Relaxed crystal structures

Al6C3N2 (R-3m), relaxed in PBE:
{"group": "R-3m", "cell": {"a": 3.277, "c": 40.53}, "sites": [["Al", "6c", 0, 0, 0.0871], ["Al", "6c", 0, 0, 0.1895], ["Al", "6c", 0, 0, 0.3087], ["C", "3a", 0, 0, 0], ["C", "6c", 0, 0, 0.1349], ["N", "6c", 0, 0, 0.2636]]}

Al4Si2C5 (R-3m), relaxed in PBE:
{"group": "R-3m", "cell": {"a": 3.255, "c": 40.389}, "sites": [["Si", "6c", 0, 0, 0.0886], ["Al", "6c", 0, 0, 0.1898], ["Al", "6c", 0, 0, 0.3084], ["C", "3a", 0, 0, 0], ["C", "6c", 0, 0, 0.1349], ["C", "6c", 0, 0, 0.2597]]}

Al3BC3 (P63/mmc), relaxed in PBE:
{"group": "P6_3/mmc", "cell": {"a": 3.428, "c": 15.895}, "sites": [["Al", "2b", 0, 0, 0.25], ["Al", "4f", "1/3", "2/3", 0.1221], ["B", "2a", 0, 0, 0], ["C", "4e", 0, 0, 0.0908], ["C", "2c", "1/3", "2/3", 0.25]]}

Al2SiC3 (P63mc), relaxed in PBE:
{"group": "P6_3mc", "cell": {"a": 3.331, "c": 13.536}, "sites": [["C", "2a", 0, 0, 0], ["Si", "2b", "1/3", "2/3", 0.0493], ["C", "2b", "1/3", "2/3", 0.1875], ["Al", "2a", 0, 0, 0.214], ["Al", "2b", "1/3", "2/3", 0.3473], ["C", "2a", 0, 0, 0.377]]}

AlBC (Cmcm), relaxed in PBE:
{"group": "Cmcm", "cell": {"a": 2.987, "b": 12.681, "c": 2.936}, "sites": [["B", "4c", 0, 0.0395, 0.25], ["C", "4c", 0, 0.1586, 0.25], ["Al", "4c", 0, 0.326, 0.25]]}

AlBC (P21/m), relaxed in PBE:
{"group": "P2_1/m", "cell": {"a": 2.987, "b": 2.939, "c": 6.432, "beta": 100.46}, "sites": [["B", "2e", 0.0546, 0.25, 0.0785], ["C", "2e", 0.1804, 0.25, 0.3169], ["Al", "2e", 0.3092, 0.25, 0.6526]]}

Al3B5C (P-62m), relaxed in PBE:
{"group": "P-62m", "cell": {"a": 5.076, "c": 3.52}, "sites": [["C", "1a", 0, 0, 0], ["B", "2c", "1/3", "2/3", 0], ["B", "3f", 0.3166, 0, 0], ["Al", "3g", 0.6496, 0, 0.5]]}

Al8C3N4 (R-3m), relaxed in PBE:
{"group": "R-3m", "cell": {"a": 3.234, "c": 55.749}, "sites": [["C", "3a", 0, 0, 0], ["Al", "6c", 0, 0, 0.3157], ["N", "6c", 0, 0, 0.2826], ["Al", "6c", 0, 0, 0.0626], ["N", "6c", 0, 0, 0.0959], ["Al", "6c", 0, 0, 0.2253], ["C", "6c", 0, 0, 0.1901], ["Al", "6c", 0, 0, 0.15]]}

TiAl4C4 (P-3m1), relaxed in PBE:
{"group": "P-3m1", "cell": {"a": 3.3, "c": 10.77}, "sites": [["Ti", "1a", 0, 0, 0], ["C", "2d", "1/3", "2/3", 0.1169], ["Al", "2d", "2/3", "1/3", 0.2015], ["C", "2d", "2/3", "1/3", 0.3821], ["Al", "2d", "1/3", "2/3", 0.4128]]}

Al3C2N3 (R3m), relaxed in PBE:
{"group": "R3m", "cell": {"a": 5.996, "c": 7.317}, "sites": [["C", "3a", 0, 0, 0], ["C", "3a", 0, 0, 0.2072], ["N", "9b", 0.8541, 0.1459, 0.9179], ["Al", "9b", 0.1663, 0.8337, 0.3263]]}

Al3C2N3 (Cm), relaxed in PBE:
{"group": "Cm", "cell": {"a": 6.362, "b": 6.054, "c": 4.305, "beta": 93.71}, "sites": [["Al", "2a", 0, 0, 0], ["Al", "4b", 0.2476, 0.2524, 0.5066], ["C", "2a", 0.2802, 0, 0.8068], ["C", "2a", 0.4319, 0, 0.0698], ["N", "2a", 0.8013, 0, 0.7017], ["N", "4b", 0.4884, 0.2059, 0.2301]]}
